Relaxed structures: I41md NbP(101) on Fm-3m Au(111)

3 cells of NbP(101) on 8 of Au(111), with [13-1] along [2-31]; the film is strained by +0.7% and −2.1% in the plane and +0.6% along its normal. The learned potential PET-MAD placed the film on the substrate, for up to three pairs of terminations. DFT then relaxed up to 6 Å on each side of the interface, with the rest of the substrate held and the rest of the film rigid, and the same atoms of each slab alone.

The interface (40 Au, 24 Nb and 24 P atoms), relaxed in r2SCAN+rVV10:
88
Lattice="-1.4537 7.5535 0 -7.2684 -2.5178 0 0 0 38.4" pbc="T T F"
Au -7.267 -0.842 7.427
Au -4.359 -0.842 7.427
Au -5.813 1.676 7.427
Au -2.906 1.676 7.427
Au -7.267 4.194 7.427
Au -4.359 4.194 7.427
Au -1.452 4.194 7.427
Au -2.906 6.712 7.427
Au -5.814 -0.004 9.855
Au -2.907 -0.004 9.855
Au -7.268 2.514 9.855
Au -4.361 2.514 9.855
Au -1.454 2.514 9.855
Au -5.814 5.032 9.855
Au -2.907 5.032 9.855
Au -1.453 7.55 9.855
Au -5.815 -1.679 12.226
Au -7.268 0.839 12.226
Au -4.361 0.839 12.226
Au -1.454 0.839 12.226
Au -5.815 3.357 12.226
Au -2.907 3.357 12.226
Au -4.361 5.875 12.226
Au -1.454 5.875 12.226
Au -7.189 -0.808 14.538
Au -7.244 4.145 14.536
Au -4.344 4.177 14.512
Au -1.406 4.197 14.531
Au -2.905 6.789 14.533
Au -4.327 -0.761 14.617
Au -2.932 1.667 14.609
Au -5.827 1.695 14.778
Au -1.372 2.488 16.797
Au -8.651 5.039 16.804
Au -5.794 5.083 16.782
Au -2.853 5.123 16.784
Au -4.268 2.609 17.007
Au -5.653 0.157 17.25
Au -2.832 -0.183 17.598
Au -7.447 2.407 17.604
P -2.561 1.936 18.976
P -5.564 3.668 18.955
P -6.96 -2.214 19.128
Nb -4.615 -1.487 19.449
Nb -3.169 4.332 19.396
Nb -7.509 0.186 19.45
Nb -4.743 1.628 20.205
Nb -1.818 -0.041 20.305
Nb -7.643 3.321 20.307
P -1.532 3.864 21.247
P -4.41 5.518 21.238
P -5.869 -0.323 21.269
P -3.095 1.151 22.085
P -5.976 2.816 22.087
P -1.622 7.027 22.135
Nb -0.734 1.873 22.616
Nb -3.634 3.544 22.62
Nb -6.53 5.223 22.616
Nb -5.207 0.82 23.413
Nb -8.114 2.493 23.415
Nb -3.76 6.69 23.412
P -6.344 -1.15 24.497
P -1.983 3.046 24.497
P -4.89 4.725 24.497
P -3.55 0.335 25.284
P -6.458 2.013 25.284
P -2.097 6.21 25.284
Nb -1.2 1.046 25.833
Nb -4.108 2.724 25.833
Nb -7.015 4.403 25.833
Nb -5.67 0.018 26.632
Nb -1.308 4.215 26.632
Nb -4.216 5.893 26.632
P -6.814 -1.963 27.682
P -2.453 2.234 27.682
P -5.36 3.912 27.682
P -4.015 -0.473 28.538
P -6.922 1.206 28.538
P -2.561 5.402 28.538
Nb -1.645 0.279 29.072
Nb -4.552 1.957 29.072
Nb -7.459 3.636 29.072
Nb -6.17 -0.851 29.716
Nb -1.808 3.345 29.716
Nb -4.716 5.024 29.716
P -2.852 1.555 30.929
P -5.76 3.233 30.929
P -8.667 4.912 30.929

The strained slab of I41md NbP(101) alone (24 Nb and 24 P atoms), relaxed in r2SCAN+rVV10:
48
Lattice="-1.4537 7.5535 0 -7.2684 -2.5178 0 0 0 25.6" pbc="T T F"
P -6.956 -2.193 6.799
P -2.595 2.004 6.799
P -5.503 3.682 6.799
Nb -4.636 -1.531 7.338
Nb -7.544 0.147 7.338
Nb -3.183 4.344 7.338
Nb -1.79 0.041 8.117
Nb -4.698 1.72 8.117
Nb -7.605 3.398 8.117
P -5.844 -0.267 9.108
P -1.483 3.93 9.108
P -4.391 5.608 9.107
P -3.06 1.199 9.961
P -5.967 2.878 9.961
P -1.606 7.074 9.961
Nb -0.705 1.92 10.467
Nb -3.613 3.598 10.467
Nb -6.52 5.277 10.467
Nb -5.192 0.864 11.268
Nb -8.099 2.542 11.268
Nb -3.738 6.739 11.268
P -6.325 -1.101 12.354
P -1.964 3.096 12.354
P -4.871 4.774 12.354
P -3.532 0.384 13.141
P -6.439 2.063 13.141
P -2.078 6.259 13.141
Nb -1.182 1.095 13.691
Nb -4.089 2.774 13.691
Nb -6.997 4.452 13.691
Nb -5.651 0.068 14.489
Nb -1.29 4.264 14.489
Nb -4.197 5.943 14.489
P -6.795 -1.913 15.539
P -2.434 2.283 15.539
P -5.342 3.962 15.539
P -3.996 -0.423 16.395
P -6.904 1.255 16.395
P -2.542 5.452 16.395
Nb -1.626 0.328 16.929
Nb -4.533 2.007 16.929
Nb -7.441 3.685 16.929
Nb -6.151 -0.801 17.573
Nb -1.79 3.395 17.573
Nb -4.697 5.073 17.573
P -2.834 1.604 18.786
P -5.741 3.283 18.786
P -8.649 4.961 18.786

The interface (40 Au, 24 Nb and 24 P atoms), relaxed in r2SCAN+rVV10:
88
Lattice="-1.4537 7.5535 0 -7.2684 -2.5178 0 0 0 38.4" pbc="T T F"
Au -7.267 -0.842 7.691
Au -4.359 -0.842 7.691
Au -5.813 1.676 7.691
Au -2.906 1.676 7.691
Au -7.267 4.194 7.691
Au -4.359 4.194 7.691
Au -1.452 4.194 7.691
Au -2.906 6.712 7.691
Au -5.814 -0.004 10.118
Au -2.907 -0.004 10.118
Au -7.268 2.514 10.118
Au -4.361 2.514 10.118
Au -1.454 2.514 10.118
Au -5.814 5.032 10.118
Au -2.907 5.032 10.118
Au -1.453 7.55 10.118
Au -5.815 -1.679 12.489
Au -7.268 0.839 12.489
Au -4.361 0.839 12.489
Au -1.454 0.839 12.489
Au -5.815 3.357 12.489
Au -2.907 3.357 12.489
Au -4.361 5.875 12.489
Au -1.454 5.875 12.489
Au -2.846 6.675 14.743
Au -4.395 -0.877 14.827
Au -5.843 1.598 14.847
Au -2.869 1.732 14.758
Au -7.159 4.127 14.835
Au -4.315 4.245 14.836
Au -7.285 -0.827 14.873
Au -1.43 4.184 14.969
Au -2.836 0.031 16.916
Au -4.344 2.517 17.011
Au -8.642 4.983 17.01
Au -5.882 -0.102 17.344
Au -5.715 5.122 17.335
Au -7.296 2.351 17.397
Au -2.895 4.919 17.365
Au -1.474 2.445 18.102
P -5.386 2.169 19.132
P -8.439 3.919 19.133
P -2.622 0.416 19.181
P -5.665 5.209 19.813
P -7.052 -0.613 19.954
P -2.747 3.615 19.975
Nb -4.748 0.113 20.406
Nb -7.618 1.826 20.389
Nb -3.271 5.974 20.408
Nb -1.928 1.607 21.231
Nb -4.869 3.289 21.244
Nb -7.73 4.943 21.241
P -3.074 -0.372 22.287
P -5.987 1.311 22.285
P -1.611 5.5 22.285
P -0.283 1.103 23.113
P -3.19 2.781 23.113
P -6.093 4.471 23.125
Nb -5.198 -0.685 23.629
Nb -0.836 3.502 23.633
Nb -3.736 5.184 23.629
Nb -2.412 0.775 24.439
Nb -5.319 2.454 24.439
Nb -8.227 4.132 24.439
P -3.545 -1.193 25.518
P -6.452 0.486 25.518
P -2.091 4.682 25.518
P -0.785 0.236 26.317
P -3.692 1.915 26.317
P -6.6 3.593 26.317
Nb -5.69 -1.549 26.817
Nb -1.329 2.648 26.817
Nb -4.237 4.326 26.817
Nb -2.886 -0.048 27.701
Nb -5.793 1.631 27.701
Nb -1.432 5.827 27.701
P -6.953 -0.38 28.625
P -2.592 3.816 28.625
P -5.499 5.494 28.625
P -4.13 1.155 29.688
P -7.037 2.834 29.688
P -2.676 7.03 29.688
Nb -1.736 1.942 29.997
Nb -4.643 3.62 29.997
Nb -7.55 5.299 29.997
Nb -3.454 -1.026 30.676
Nb -6.362 0.652 30.676
Nb -2.001 4.849 30.676

The strained slab of I41md NbP(101) alone (24 Nb and 24 P atoms), relaxed in r2SCAN+rVV10:
48
Lattice="-1.4537 7.5535 0 -7.2684 -2.5178 0 0 0 25.6" pbc="T T F"
P -2.511 0.573 7.024
P -5.419 2.252 7.024
P -8.326 3.93 7.024
P -7.048 -0.571 7.825
P -2.687 3.625 7.825
P -5.595 5.304 7.825
Nb -4.676 0.18 8.276
Nb -7.584 1.859 8.276
Nb -3.223 6.055 8.276
Nb -1.896 1.638 9.112
Nb -4.803 3.317 9.112
Nb -7.711 4.996 9.112
P -3.04 -0.344 10.178
P -5.948 1.335 10.178
P -1.587 5.531 10.178
P -0.253 1.127 11.022
P -3.16 2.806 11.022
P -6.068 4.484 11.022
Nb -5.162 -0.663 11.551
Nb -0.801 3.534 11.551
Nb -3.709 5.212 11.551
Nb -2.375 0.809 12.35
Nb -5.283 2.488 12.35
Nb -8.19 4.167 12.35
P -3.508 -1.159 13.429
P -6.416 0.52 13.429
P -2.055 4.716 13.429
P -0.748 0.271 14.228
P -3.656 1.949 14.228
P -6.563 3.628 14.228
Nb -5.654 -1.514 14.728
Nb -1.293 2.682 14.728
Nb -4.2 4.361 14.728
Nb -2.849 -0.013 15.613
Nb -5.757 1.665 15.613
Nb -1.396 5.862 15.613
P -6.916 -0.346 16.537
P -2.555 3.85 16.537
P -5.462 5.529 16.537
P -4.093 1.19 17.599
P -7.001 2.868 17.599
P -2.64 7.065 17.599
Nb -1.699 1.976 17.909
Nb -4.606 3.655 17.909
Nb -7.514 5.333 17.909
Nb -3.418 -0.992 18.587
Nb -6.325 0.687 18.587
Nb -1.964 4.883 18.587
